Relaxed surfaces of Cr2TeO5 (P-1)

Miller indices refer to the conventional cell with roughly a = 5.1 Å, b = 7.9 Å, c = 6.5 Å, alpha = 58.3°, beta = 86.2°, gamma = 108.9°. A slab's termination, or an adsorbate's site, needn't be the most stable one. Unless it was free, the lattice is the bulk crystal's, which may come from another functional.

A (001) slab (8 Cr, 20 O and 4 Te atoms), relaxed in r2SCAN:
32
Lattice="4.9964 0 0 2.5111 7.2689 0 0 0 23.9268" pbc="T T F"
Te 2.537 7.258 7.215
O 0.865 1.434 8.062
O 3.38 5.816 8.063
O 5.858 7.253 8.08
O 3.331 2.85 8.232
O 5.824 4.398 8.241
Cr 2.519 1.456 9.231
Cr 5.01 2.942 9.212
Cr 2.517 4.312 9.188
Cr 5.031 5.79 9.257
O 1.706 2.868 10.219
O 4.2 4.376 10.227
O 1.65 -0.001 10.35
O 4.163 1.443 10.365
O 6.695 5.816 10.366
Te 4.996 0.009 11.316
Te 2.875 3.648 12.61
O 3.708 2.214 13.562
O 6.221 3.657 13.577
O 3.687 5.11 13.561
O 1.169 0.789 13.708
O 6.182 6.549 13.7
Cr 2.861 0.715 14.716
Cr 5.351 2.201 14.696
Cr 5.351 5.136 14.67
Cr 2.869 6.614 14.739
O 4.54 0.807 15.695
O 4.558 6.528 15.686
O 4.524 3.672 15.847
O 2.01 2.223 15.864
O 2.006 5.109 15.863
Te 2.849 3.667 16.712
